Relaxed structures: CoSr on amorphous HfO2

The learned potential PET-MAD made the oxide and the electrode by melting and quenching. DFT then relaxed the atoms toward forces of 0.1 eV/Å.

A periodic stack of oxide and electrode (Co18Hf42O84Sr18), relaxed in r2SCAN:
162
Lattice="10.5 0 0 0 10.5 0 0 0 25.0188" pbc="T T T"
O 6.729 0.927 0.142
O 4.028 3.641 0.165
Hf 8.107 5.689 0.215
O 9.528 0.651 0.277
Hf 2.576 2.044 0.279
O 1.154 6.203 0.453
O 8.009 3.59 0.624
Hf 6.073 2.848 0.695
O 1.099 8.766 0.842
Hf 5.165 10.284 0.818
O 3.56 6.25 1.121
O 6.605 8.83 1.148
Hf 5.393 7.018 1.233
Hf 9.983 3.349 1.257
O 9.145 8.433 1.327
O 3.806 8.824 1.34
O 4.504 1.702 1.631
O 9.647 5.312 1.551
O 1.886 0.744 1.651
O 1.782 3.323 1.862
Hf 10.483 10.183 1.873
O 5.472 4.414 2.136
O 7.261 6.364 2.052
Hf 0.228 7.155 2.136
Hf 3.451 4.542 2.215
O 10.121 1.888 2.647
O 6.903 2.339 2.742
O 5.405 10.293 2.889
Hf 7.632 8.414 2.964
O 8.545 10.288 2.979
O 1.988 7.899 3.165
O 5.368 7.736 3.375
Hf 3.753 9.062 3.4
Hf 1.765 1.702 3.532
Hf 6.988 4.64 3.577
O 0.759 5.658 3.638
Hf 5.164 1.698 3.741
O 3.443 2.958 3.805
O 9.243 7.469 3.812
Hf 8.445 1.544 3.942
O 3.541 5.518 3.969
O 0.716 10.393 3.967
O 8.759 3.715 4.108
O 3.384 0.45 4.316
O 5.71 3.667 4.74
O 7.092 6.126 4.867
Hf 2.084 6.817 4.862
O 7.245 8.725 4.926
O 6.663 1.053 5.037
O 0.82 2.62 5
Hf 0.055 4.424 5.002
O 3.556 8.152 5.272
Hf 3.884 4.178 5.608
Hf 5.565 7.464 5.596
O 9.086 0.818 5.775
Hf 8.729 7.219 5.829
O 0.582 7.844 5.807
Hf 0.215 9.873 5.839
O 1.902 5.019 5.989
O 9.544 5.44 6.383
O 4.749 5.792 6.424
Hf 7.329 10.162 6.42
O 3.994 2.294 6.5
O 5.278 9.578 6.555
Hf 3.664 0.351 6.669
O 9.068 9.026 6.809
O 1.703 0.045 6.897
O 6.964 7.499 7.107
Sr 8.791 2.659 8.044
Sr 1.139 5.737 8.331
Sr 6.264 5.619 8.52
Sr 4.869 2.415 9.19
Sr 5.127 8.938 9.272
Sr 1.482 0.836 9.76
Sr 8.998 8.519 10.051
Co 10.2 3.415 10.277
Co 3.566 4.906 10.428
Co 9.257 5.425 10.42
Co 2.823 7.095 10.584
Co 7.775 3.895 10.684
Co 1.594 4.275 10.869
Co 0.671 6.282 11.207
Co 7.182 6.279 11.218
Co 4.846 6.605 11.187
Co 1.412 8.557 11.199
Co 5.628 4.407 11.348
Sr 7.424 1.202 12.028
Co 6.601 8.069 12.351
Co 9.076 6.376 12.461
Sr 3.928 9.276 12.702
Co 0.098 7.958 12.787
Sr 3.742 2.962 12.925
Co 7.36 4.643 12.868
Sr 10.137 3.75 13.065
Co 5.556 5.988 13.16
Co 8.532 8.572 13.32
Sr 2.584 6.2 13.453
Sr 0.344 10.484 13.918
Co 7.445 6.726 14.04
Sr 9.982 6.708 15.572
Sr 6.548 4.394 15.781
Sr 6.518 8.787 15.991
O 8.702 4.896 16.9
Sr 10.378 3.211 17.122
O 10.079 6.997 18.167
Hf 8.127 6.112 18.324
O 7.196 7.895 18.314
Sr 0.175 9.495 18.261
O 6.396 5.024 18.542
O 5.154 9.829 18.784
O 2.054 0.801 18.865
O 9.658 1.734 18.992
O 4.809 2.334 19.065
O 1.208 3.831 19.468
Hf 3.974 0.592 19.635
Hf 0.567 6.075 19.715
O 8.729 9.768 19.837
Hf 5.797 3.763 19.888
Hf 6.638 8.992 19.926
Hf 0.881 1.873 20.041
O 9.06 5.45 20.014
O 2.591 6.154 20.373
Hf 8.498 1.282 20.636
O 0.532 7.908 20.57
O 7.489 3.103 20.656
O 6.717 0.364 20.847
O 2.891 9.626 20.867
O 5.231 8.109 21.145
Hf 2.442 4.204 21.154
O 10.48 0.377 21.344
O 4.476 4.166 21.319
O 2.319 2.132 21.41
O 7.815 7.983 21.468
Hf 9.598 8.896 21.468
O 4.554 0.996 21.643
Hf 3.181 7.705 21.643
O 0.49 5.084 21.66
O 9.806 2.709 21.772
Hf 8.739 4.501 21.763
O 6.902 5.361 22.221
Hf 2.948 0.275 22.583
O 8.148 1.143 22.741
Hf 6.162 0.919 22.91
O 4.378 6.491 22.852
Hf 6.303 7.339 22.861
O 1.76 6.974 23.104
O 2.644 4.303 23.177
Hf 10.086 1.21 23.405
Hf 4.777 4.574 23.38
O 3.175 8.958 23.367
O 9.669 9.516 23.364
O 6.402 9.497 23.535
O 5.977 2.899 23.6
O 9.338 5.113 23.656
Hf 0.904 5.251 23.711
O 1.562 0.955 23.847
O 7.921 7.433 24.207
O 4.111 0.825 24.266
O 0.506 3.102 24.588
O 6.048 5.593 24.754
Hf 8.184 9.444 24.798
Hf 2.522 7.75 24.945

A periodic stack of oxide and electrode (Co18Hf42O84Sr18), relaxed in r2SCAN:
162
Lattice="10.5 0 0 0 10.5 0 0 0 24.5344" pbc="T T T"
O 5.118 3.889 0.008
Hf 1.121 4.489 0.03
Hf 1.599 0.841 0.087
O 0.995 9.421 0.084
O 6.6 5.763 0.244
O 8.915 1.029 0.265
O 7.543 9.479 0.39
Hf 4.643 5.96 0.637
O 3.311 7.921 0.611
O 9.629 7.951 0.646
Hf 8.179 4.492 0.742
Hf 7.684 7.426 0.94
Hf 1.167 7.599 1.017
O 5.796 1.467 1.332
Hf 4.072 2.815 1.311
O 10.018 3.904 1.573
O 2.973 0.257 1.702
O 2.132 3.324 1.675
O 1.348 5.784 1.842
Hf 4.533 9.433 1.79
O 0.595 0.893 1.957
O 5.746 7.645 1.991
Hf 9.36 1.856 2.097
O 4.436 4.79 2.248
O 7.632 3.172 2.46
O 7.816 5.852 2.538
O 0.69 8.421 2.921
Hf 1.084 4.215 3.238
O 8.161 0.719 3.266
O 3.277 8.642 3.314
Hf 1.587 10.233 3.324
Hf 6.337 1.746 3.375
O 4.426 2.507 3.373
O 8.384 8.389 3.382
O 5.371 10.338 3.369
O 9.892 2.883 3.807
Hf 6.755 7.209 3.94
O 10.209 5.469 4.08
Hf 8.387 4.385 4.171
Hf 4.487 4.401 4.254
O 2.614 5.258 4.295
Hf 10.013 7.445 4.368
O 0.122 0.269 4.59
O 5 6.339 4.583
Hf 3.038 7.262 4.677
O 2.923 0.311 4.814
O 1.6 2.851 4.78
O 6.438 3.598 4.758
Hf 8.225 10.003 4.961
O 7.944 6.169 5.131
O 6.525 8.793 5.226
Hf 4.819 9.973 5.348
O 6.515 0.927 5.364
O 1.256 7.577 5.473
Hf 10.193 2.077 5.732
O 9.286 8.534 5.848
Hf 2.787 1.92 6.031
O 8.949 3.631 5.998
O 4.09 3.465 6.084
O 3.865 8.363 6.124
O 8.96 0.675 6.486
Hf 5.855 2.526 6.718
O 4.447 0.849 6.87
O 1.18 1.673 7.161
Sr 0.554 9.399 7.224
Sr 8.079 5.539 7.59
Sr 3.19 6.682 8.128
Sr 8.15 0.417 8.804
Co 6.412 3.172 8.864
Sr 4.382 10.403 9.255
Sr 1.407 2.476 9.618
Co 5.094 4.851 9.639
Co 5.768 7.003 9.764
Co 8.37 3.292 10.002
Co 9.736 8.444 9.976
Co 7.939 7.245 10.121
Co 1.698 8.772 10.287
Co 7.235 5.142 10.359
Co 3.941 7.813 10.577
Co 3.342 5.471 10.766
Co 0.087 10.327 10.826
Co 9.463 1.7 10.939
Sr 10.321 5.694 10.899
Sr 6.12 2.697 11.832
Co 2.259 7.107 11.786
Co 0.262 8.418 12.137
Sr 7.833 9.289 12.152
Sr 5.524 6.423 12.627
Sr 2.665 9.997 12.905
Sr 2.292 4.377 13.284
Sr 9.911 1.459 13.65
Co 1.355 7.328 13.822
Co 10.304 8.858 14.296
Sr 9.348 6.026 14.791
Co 0.245 10.265 15.932
Sr 3.711 7.873 16.096
Co 0.578 7.922 16.194
Sr 8.025 9.305 16.4
Sr 3.641 3.689 16.774
Sr 10.091 2.68 17.446
O 1.974 8.162 17.639
O 3.474 5.945 17.744
O 1.205 0.733 17.766
O 4.284 1.556 17.912
Hf 0.47 9.406 18.292
Hf 1.529 6.361 18.354
O 5.073 8.188 18.545
O 7.877 2.88 18.643
O 1.801 3.271 18.599
O 5.276 4.047 18.557
O 8.857 8.96 18.657
Hf 5.234 6.064 18.778
Hf 2.59 1.429 19.015
O 10.188 5 18.992
Hf 5.967 2.234 19.09
O 7.356 5.883 19.143
Hf 9.142 7.001 19.37
O 6.612 0.158 19.469
O 0.539 7.764 19.759
Hf 4.742 9.658 19.805
O 2.609 9.893 19.833
Hf 8.13 4.225 20.196
O 2.179 5.539 20.192
O 10.288 10.369 20.223
O 4.397 1.242 20.363
Hf 0.952 3.942 20.445
Hf 8.281 9.994 20.427
O 4.803 6.245 20.677
O 7.7 8.132 20.695
O 1.921 2.128 20.897
O 6.662 2.947 20.853
O 9.618 3.054 21.107
O 9.317 5.891 21.119
Hf 1.141 9.421 21.471
O 5.152 8.922 21.585
Hf 6.389 7.081 21.846
O 4.111 3.83 21.95
O 7.045 5.176 21.938
Hf 3.078 5.716 22.037
Hf 3.54 1.86 22.134
O 2.422 7.78 22.074
O 10.07 8.438 22.337
O 8.119 0.288 22.418
O 1.443 4.464 22.36
Hf 5.999 3.619 22.728
O 2.72 10.399 22.66
O 5.47 1.587 22.828
O 0.205 0.467 22.869
Hf 9.463 2.231 22.99
Hf 9.466 6.446 23.061
O 4.788 6.861 23.176
Hf 3.829 8.731 23.205
O 7.729 7.573 23.316
O 9.495 4.42 23.616
O 7.577 2.817 23.806
O 0.758 6.455 23.934
Hf 9.409 9.575 23.904
O 0.588 2.526 24.128
Hf 6.719 0.709 24.181
O 3.189 2.004 24.154
O 3.015 5.267 24.16
O 5.056 9.838 24.389

A periodic stack of oxide and electrode (Co18Hf42O84Sr18), relaxed in r2SCAN:
162
Lattice="10.5 0 0 0 10.5 0 0 0 24.3386" pbc="T T T"
Hf 8.593 4.827 -0.002
Hf 5.774 1.744 0.16
Hf 5.728 6.733 0.332
O 2.063 0.181 0.417
Hf 8.505 9.483 0.366
O 10.026 8.206 0.613
O 4.586 0.207 0.828
O 4.235 2.877 1.126
O 1.873 5.352 1.118
O 7.051 8.223 1.094
O 7.11 0.347 1.329
O 1.898 8.134 1.355
O 7.175 5.27 1.485
O 4.487 5.437 1.541
O 9.797 5.412 1.524
O 1.244 2.44 1.567
O 4.51 8.079 1.579
O 6.827 2.655 1.726
Hf 2.953 0.956 2.154
O 9.37 10.293 2.154
Hf 5.855 9.481 2.273
Hf 5.588 4.012 2.493
Hf 0.706 4.179 2.473
Hf 3.064 6.778 2.454
Hf 0.202 8.751 2.642
Hf 8.343 1.522 2.79
O 1.513 10.272 2.985
O 9.1 3.47 3.054
Hf 8.416 5.647 3.343
O 4.237 10.254 3.311
O 9.118 7.52 3.424
O 2.428 4.871 3.577
O 1.446 7.36 3.688
O 6.369 5.383 3.783
O 2.688 1.754 3.941
O 4.147 7.252 4.132
O 6.387 9.005 4.064
O 4.918 3.134 4.169
O 9.791 1.416 4.331
O 10.341 5.228 4.274
O 7.209 1.338 4.388
O 10.263 9.443 4.744
Hf 1.26 0.467 4.917
Hf 10.323 3.27 5.123
Hf 2.809 3.353 5.093
Hf 4.632 9.278 5.135
Hf 1.521 6.107 5.285
Hf 5.35 6.111 5.423
O 7.962 6.282 5.478
Hf 9.174 7.914 5.541
Hf 5.799 2.251 5.839
O 2.713 9.898 5.78
Hf 8.69 0.679 5.983
O 3.432 5.487 5.98
O 5.363 0.25 6.341
O 1.207 4.252 6.254
O 5.904 4.357 6.47
O 0.25 7.087 6.5
O 5.331 7.807 6.472
O 3.89 2.543 6.624
O 8.264 9.325 6.65
O 10.463 1.169 6.741
O 7.58 2.079 6.899
Sr 8.027 4.66 7.358
Sr 3.247 0.526 7.928
Sr 4.051 4.464 8.172
Sr 6.417 9.057 8.28
Sr 0.198 2.502 9.012
Sr 0.905 6.751 9.282
Co 3.307 2.692 10.344
Co 2.013 0.88 10.798
Co 2.63 9.268 10.809
Co 4.191 0.643 10.923
Sr 9.993 9.918 11.114
Sr 6.397 2.824 11.235
Co 1.808 3.991 11.348
Sr 8.313 6.245 11.761
Co 10.052 3.898 11.941
Co 1.438 7.831 11.94
Sr 3.898 6.087 12.014
Co 0.778 1.985 12.179
Co 3.198 2.46 12.533
Co 0.837 5.859 12.484
Co 8.942 1.948 12.693
Sr 6.447 10.054 12.673
Sr 2.744 9.975 13.592
Co 8.286 3.852 13.687
Co 1.822 4.161 13.672
Co 10.331 0.746 13.929
Co 10.383 3.058 14.22
Co 10.052 5.226 14.152
Co 1.865 2.001 14.269
Sr 9.778 8.428 14.87
Sr 4.494 3.195 15.207
Sr 2.131 6.581 15.565
Co 0.881 0.645 15.83
Sr 7.487 5.48 16.078
Sr 8.468 1.703 16.232
Sr 1.067 3.53 16.982
O 0.324 7.811 17.294
Hf 1.214 9.628 17.606
O 3.52 3.249 17.75
O 5.186 0.594 17.848
O 1.403 1.262 17.887
O 3.215 9.534 17.946
O 1.957 5.699 18.11
O 7.886 0.524 18.223
O 7.223 3.171 18.176
Hf 3.368 1.335 18.384
O 8.275 5.651 18.44
Hf 3.835 5.134 18.498
O 7.007 8.318 18.454
O 9.91 2.729 18.635
O 4.816 7.008 18.58
Hf 5.035 9.054 18.72
Hf 6.426 1.614 19.13
Hf 0.376 6.778 19.071
O 10.353 10.081 19.065
Hf 6.682 6.507 19.427
Hf 8.605 3.936 19.543
Hf 8.407 9.611 19.483
Hf 0.286 1.434 19.96
O 5.279 4.908 20.036
O 1.554 7.945 20.045
O 2.347 0.514 20.063
O 4.466 1.927 20.055
O 10.431 5.164 20.239
O 9.219 7.723 20.155
O 6.43 10.229 20.164
O 1.744 2.99 20.645
O 4.251 8.904 20.562
O 7.14 2.704 20.797
O 8.981 0.515 20.908
O 7.664 5.303 21.017
O 6.598 7.664 21.079
O 9.675 2.893 21.174
Hf 2.374 9.315 21.21
Hf 3.129 1.808 21.695
Hf 5.986 4.181 21.834
Hf 0.649 4.221 21.926
Hf 8.435 7.107 21.965
Hf 5.838 9.448 21.985
O 1.214 0.738 22.146
Hf 8.403 1.798 22.38
O 3.824 10.42 22.485
O 4.713 2.765 22.725
O 1.996 5.452 22.825
O 8.004 8.891 22.778
O 6.634 0.684 22.926
O 9.925 5.98 22.995
O 1.915 8.36 22.957
O 2.148 2.936 23.247
O 5.007 5.303 23.257
O 7.285 3.336 23.42
O 5.087 8.257 23.414
O 7.402 6.222 23.495
O 10 3.348 23.61
O 9.377 0.764 23.871
Hf 0.79 1.549 24.042
Hf 1.111 6.873 24.15
Hf 3.345 4.544 24.152
Hf 3.358 9.032 24.298
